Relaxed surfaces of ScMg11Zn4S16 (I4/mmm)

Miller indices refer to the conventional cell with roughly a = 10.3 Å, c = 10.3 Å. A slab's termination, or an adsorbate's site, needn't be the most stable one. Unless it was free, the lattice is the bulk crystal's, which may come from another functional.

A (001) slab (22 Mg, 32 S, 2 Sc and 8 Zn atoms), relaxed in r2SCAN with the first 32 atoms held:
64
Lattice="10.3852 0 0 0 10.3852 0 0 0 22.688" pbc="T T F"
Mg 0 0 10.057
S 2.594 0 10.057
Mg 5.193 0 10.057
S 7.791 0 10.057
S 0 2.594 10.057
Zn 2.571 2.571 10.057
S 5.193 2.61 10.057
Zn 7.815 2.571 10.057
Mg 0 5.193 10.057
S 2.61 5.193 10.057
Sc 5.193 5.193 10.057
S 7.775 5.193 10.057
S 0 7.791 10.057
Zn 2.571 7.815 10.057
S 5.193 7.775 10.057
Zn 7.815 7.815 10.057
Mg 2.615 0 12.631
S 5.193 0 12.647
Mg 7.77 0 12.631
Mg 0 2.615 12.631
S 2.596 2.596 12.647
S 7.789 2.596 12.647
S 0 5.193 12.647
S 5.193 5.193 12.632
Mg 0 7.77 12.631
S 2.596 7.789 12.647
S 7.789 7.789 12.647
S 0 0 12.662
Mg 5.193 2.578 12.663
Mg 2.578 5.193 12.663
Mg 7.808 5.193 12.663
Mg 5.193 7.808 12.663
S 0 0 7.385
S 5.193 0 7.405
S 2.603 2.603 7.391
S 7.782 2.603 7.391
S 0 5.193 7.405
S 5.193 5.193 7.429
S 2.603 7.782 7.391
S 7.782 7.782 7.391
Mg 2.586 0 7.571
Mg 7.799 0 7.571
Mg 0 2.586 7.571
Mg 5.193 2.566 7.564
Mg 2.566 5.193 7.564
Mg 7.819 5.193 7.564
Mg 0 7.799 7.571
Mg 5.193 7.819 7.564
Zn 2.635 2.635 15.085
Zn 7.75 2.635 15.085
Zn 2.635 7.75 15.085
Zn 7.75 7.75 15.085
Sc 0 0 15.155
Mg 5.193 0 15.171
Mg 0 5.193 15.171
Mg 5.193 5.193 15.198
S 2.57 0 15.289
S 7.816 0 15.289
S 0 2.57 15.289
S 5.193 2.591 15.289
S 2.591 5.193 15.289
S 7.794 5.193 15.289
S 0 7.816 15.289
S 5.193 7.794 15.289

A (100) slab (22 Mg, 32 S, 2 Sc and 8 Zn atoms), relaxed in r2SCAN with the first 32 atoms held:
64
Lattice="10.3629 0 0 0 10.3852 0 0 0 22.7145" pbc="T T F"
S 0 0 10.032
S 5.181 0 10.044
S 2.591 2.596 10.046
Zn 5.181 2.571 10.021
S 7.772 2.596 10.046
S 0 5.193 10.049
Mg 2.575 5.193 10.028
Mg 7.788 5.193 10.028
S 2.591 7.789 10.046
Zn 5.181 7.815 10.021
S 7.772 7.789 10.046
Mg 2.607 0 10.065
Mg 7.756 0 10.065
Zn 0 2.622 10.072
S 5.181 5.193 10.06
Zn 0 7.763 10.072
Mg 0 0 12.643
S 2.591 0 12.643
Mg 5.181 0 12.643
S 7.772 0 12.643
S 0 2.599 12.643
Mg 2.575 2.578 12.643
S 5.181 2.61 12.643
Mg 7.788 2.578 12.643
Mg 0 5.193 12.643
S 2.606 5.193 12.643
Sc 5.181 5.193 12.643
S 7.757 5.193 12.643
S 0 7.786 12.643
Mg 2.575 7.808 12.643
S 5.181 7.775 12.643
Mg 7.788 7.808 12.643
S 0 2.566 7.296
S 5.181 2.583 7.341
S 0 7.819 7.296
S 5.181 7.802 7.341
S 2.569 0 7.356
S 7.794 0 7.356
S 2.582 5.193 7.361
S 7.781 5.193 7.361
Sc 0 0 7.565
Mg 5.181 0 7.569
Mg 2.609 2.62 7.574
Mg 7.754 2.62 7.574
Mg 0 5.193 7.571
Mg 5.181 5.193 7.559
Mg 2.609 7.765 7.574
Mg 7.754 7.765 7.574
Zn 5.181 2.537 15.098
Zn 0 2.583 15.087
Zn 0 7.802 15.087
Zn 5.181 7.848 15.098
Mg 2.585 0 15.181
Mg 7.778 0 15.181
Mg 2.565 5.193 15.192
S 5.181 5.193 15.215
Mg 7.798 5.193 15.192
S 0 0 15.272
S 5.181 0 15.256
S 2.638 2.603 15.267
S 7.724 2.603 15.267
S 0 5.193 15.251
S 2.638 7.782 15.267
S 7.724 7.782 15.267

A (310) slab (44 Mg, 64 S, 4 Sc and 16 Zn atoms), relaxed in r2SCAN with the first 56 atoms held:
128
Lattice="10.3629 0 0 -5.1814 16.4204 0 0 0 29.7108" pbc="T T F"
Zn 5.181 11.478 12.344
Mg 0 3.284 12.376
S 2.606 3.284 12.376
Sc 5.181 3.284 12.376
S 7.757 3.284 12.376
S -2.591 11.494 12.376
Zn 0 11.51 12.409
S 2.591 11.494 12.376
S 0 5.745 13.196
S 5.181 5.734 13.193
Mg 2.575 5.765 13.203
Mg 7.788 5.765 13.203
Mg -2.575 13.963 13.179
S 0 13.956 13.2
Mg 2.575 13.963 13.179
S 5.181 13.953 13.21
Zn 0 0.032 14.002
S 2.591 0 14.018
S 7.772 0 14.018
S -2.591 8.21 14.018
Mg 0 8.21 14.018
S 2.591 8.21 14.018
Mg 5.181 8.21 14.018
Zn 0 16.388 14.034
S 0 2.464 14.837
S 5.181 2.467 14.826
Mg -2.575 10.656 14.833
S 0 10.676 14.84
Mg 2.575 10.656 14.833
S 5.181 10.687 14.844
Mg 2.575 2.457 14.857
Mg 7.788 2.457 14.857
Zn 0 4.91 15.628
S 2.591 4.926 15.66
Zn 5.181 4.942 15.693
S 7.772 4.926 15.66
S -2.606 13.136 15.66
Mg 0 13.136 15.66
S 2.606 13.136 15.66
Sc 5.181 13.136 15.66
S 0 7.385 16.495
Mg 2.607 7.395 16.463
S 5.181 7.388 16.484
Mg 7.756 7.395 16.463
Mg -2.575 15.617 16.487
S 0 15.597 16.48
Mg 2.575 15.617 16.487
S 5.181 15.586 16.477
Mg 0 1.642 17.302
S 2.591 1.642 17.302
Mg 5.181 1.642 17.302
S 7.772 1.642 17.302
Zn 5.181 9.82 17.318
S -2.591 9.852 17.302
Zn 0 9.885 17.286
S 2.591 9.852 17.302
S 2.595 5.125 7.464
S 7.768 5.125 7.464
Mg 0 5.336 7.757
Mg 5.181 5.356 7.755
S 0 7.764 7.95
S 5.181 7.758 8.019
Mg 2.611 7.494 8.355
Mg 7.751 7.494 8.355
S -2.561 9.989 9.041
S 2.561 9.989 9.041
Sc 0 9.947 9.23
Mg 5.181 9.946 9.232
S 0 12.449 9.676
S 5.181 12.423 9.755
S 0 4.183 9.915
S 5.181 4.208 9.934
Mg 2.577 4.425 9.859
Mg 7.786 4.425 9.859
Mg -2.61 12.356 10.036
Mg 2.61 12.356 10.036
S -2.581 14.817 10.663
S 2.581 14.817 10.663
Zn 5.181 6.62 10.823
S 2.567 6.707 10.778
S 7.796 6.707 10.778
Mg 0 14.753 10.85
Mg 5.181 14.755 10.839
Zn 0 6.514 10.863
S 0 0.819 11.495
S 5.181 0.842 11.505
S 0 9.07 11.54
Mg -2.613 9.113 11.55
Mg 2.613 9.113 11.55
S 5.181 9.072 11.573
Mg 2.568 0.707 11.687
Mg 7.795 0.707 11.687
S 0 4.116 18.002
S 5.181 4.121 18.01
S 5.181 12.253 18.05
Mg -2.575 12.402 18.059
Mg 2.575 12.402 18.059
Mg 2.636 4.021 18.183
Mg 7.727 4.021 18.183
S 0 12.522 18.222
Zn 5.181 14.616 18.717
Zn 0 14.81 18.785
S 2.579 6.48 18.879
S 7.784 6.48 18.879
Sc 0 6.531 18.961
Mg 5.181 6.604 19.002
S -2.857 14.756 19.005
S 2.857 14.756 19.005
S 0 9.014 19.593
S 5.181 0.464 19.743
Mg 2.616 0.807 19.716
Mg 7.747 0.807 19.716
S 5.181 9.059 19.738
Mg -2.59 8.805 19.84
Mg 2.59 8.805 19.84
S 0 1.021 19.87
Zn 0 3.229 20.351
Zn 5.181 3.553 20.456
S 2.865 3.2 20.629
S 7.498 3.2 20.629
S 0 5.323 21.3
Mg 2.599 5.699 21.357
Mg 7.764 5.699 21.357
S 5.181 5.752 21.445
Zn 0 7.992 21.907
Zn 5.181 8.122 22.008
S -2.308 8.042 22.195
S 2.308 8.042 22.195

A (103) slab (44 Mg, 64 S, 4 Sc and 16 Zn atoms), relaxed in r2SCAN with the first 56 atoms held:
128
Lattice="10.3852 0 0 5.1926 16.4169 0 0 0 29.6693" pbc="T T F"
Mg 2.578 7.385 12.386
S 5.193 7.375 12.357
Mg 7.808 7.385 12.386
S 10.385 7.38 12.371
S 5.193 15.591 12.37
Zn 7.763 15.613 12.363
S 10.385 15.575 12.375
Zn 13.007 15.613 12.363
S 2.596 4.917 13.19
Mg 5.193 4.904 13.211
S 7.789 4.917 13.19
Mg 10.385 4.929 13.17
Mg 5.193 13.125 13.19
S 7.803 13.125 13.19
Sc 10.385 13.125 13.19
S 12.967 13.125 13.19
Mg 2.615 2.448 13.995
Mg 7.77 2.448 13.995
S 5.193 2.453 14.01
S 10.385 2.458 14.024
Zn 7.763 10.637 14.018
Zn 13.007 10.637 14.018
S 5.193 10.659 14.011
S 10.385 10.675 14.005
Mg 5.193 0.012 14.838
S 2.599 8.198 14.829
Mg 5.193 8.198 14.829
S 7.786 8.198 14.829
Mg 10.385 8.198 14.829
Mg 5.193 16.384 14.82
S 7.789 16.406 14.829
S 12.981 16.406 14.829
S 5.193 5.737 15.648
Zn 2.622 5.759 15.641
Zn 7.763 5.759 15.641
S 5.193 13.943 15.649
S 10.385 13.938 15.634
S 10.385 5.721 15.653
Mg 7.77 13.948 15.664
Mg 13 13.948 15.664
Mg 5.193 11.492 16.447
S 2.582 3.271 16.468
Mg 5.193 3.271 16.468
S 7.803 3.271 16.468
Sc 10.385 3.271 16.468
S 7.789 11.479 16.468
Mg 10.385 11.466 16.489
S 12.981 11.479 16.468
Zn 2.622 0.783 17.296
S 5.193 0.805 17.288
Zn 7.763 0.783 17.296
S 10.385 0.82 17.283
S 5.193 9.02 17.302
Mg 7.808 9.011 17.273
S 10.385 9.016 17.288
Mg 12.963 9.011 17.273
S 10.385 13.718 7.456
S 5.193 13.758 7.473
Zn 7.783 13.596 7.823
Zn 12.988 13.596 7.823
S 7.783 11.225 8.281
S 12.987 11.225 8.281
Mg 5.193 11.437 8.345
Mg 10.385 11.386 8.31
S 5.193 8.908 9.067
S 10.385 8.902 9.057
Zn 7.83 8.98 9.317
Zn 12.941 8.98 9.317
Mg 5.193 14.513 9.83
Mg 10.385 14.503 9.789
S 2.622 6.508 9.877
S 7.763 6.508 9.877
Mg 10.385 6.54 9.987
Sc 5.193 6.565 10.001
S 7.799 14.718 9.95
S 12.971 14.718 9.95
S 5.193 4.103 10.675
S 10.385 4.088 10.682
Mg 7.771 12.253 10.682
Mg 12.999 12.253 10.682
S 5.193 12.213 10.811
S 10.385 12.201 10.807
Zn 2.557 4.083 10.911
Zn 7.829 4.083 10.911
S 2.601 1.678 11.52
S 7.784 1.678 11.52
Mg 5.193 9.811 11.508
Mg 10.385 9.755 11.477
Mg 5.193 1.723 11.632
Mg 10.385 1.71 11.617
S 7.787 9.822 11.649
S 12.983 9.822 11.649
Mg 5.193 6.434 17.987
Mg 10.385 6.477 17.986
S 2.594 6.534 18.146
S 7.791 6.534 18.146
S 7.786 14.785 18.091
S 12.985 14.785 18.091
Mg 5.193 14.857 18.147
Mg 10.385 14.861 18.175
Mg 2.625 4.059 18.829
Mg 7.76 4.059 18.829
Zn 7.83 12.351 18.823
Zn 12.941 12.351 18.823
S 5.193 12.394 18.898
S 10.385 12.419 18.887
S 5.193 4.114 18.988
S 10.385 4.114 18.957
Mg 5.193 1.632 19.646
Mg 10.385 1.621 19.662
S 7.762 9.905 19.744
S 13.008 9.905 19.744
Sc 5.193 10.113 19.764
Mg 10.385 10.13 19.76
S 2.587 1.732 19.867
S 7.798 1.732 19.867
Mg 7.793 15.667 20.439
Mg 12.978 15.667 20.439
S 5.193 15.692 20.603
S 10.385 15.699 20.629
Mg 10.385 13.24 21.308
Mg 5.193 13.262 21.324
S 7.774 13.436 21.629
S 12.997 13.436 21.629
Mg 7.84 11.064 21.893
Mg 12.93 11.064 21.893
S 5.193 10.812 22.172
S 10.385 10.815 22.167
